Relaxed surfaces of BaRhSn (P4/nmm)

Miller indices refer to the conventional cell with roughly a = 4.5 Å, c = 7.8 Å. A slab's termination, or an adsorbate's site, needn't be the most stable one. Unless it was free, the lattice is the bulk crystal's, which may come from another functional.

A (001) slab (4 Ba, 4 Rh and 4 Sn atoms, net moment 0.6 μB), relaxed in r2SCAN:
12
Lattice="4.6269 0 0 0 4.6269 0 0 0 29.0957" pbc="T T F"
Ba 1.157 1.157 7.928
Sn 3.47 3.47 9.134
Rh 3.47 1.157 10.47
Rh 1.157 3.47 10.47
Sn 1.157 1.157 11.804
Ba 3.47 3.47 13.02
Ba 1.157 1.157 16.076
Sn 3.47 3.47 17.291
Rh 3.47 1.157 18.626
Rh 1.157 3.47 18.626
Sn 1.157 1.157 19.962
Ba 3.47 3.47 21.167
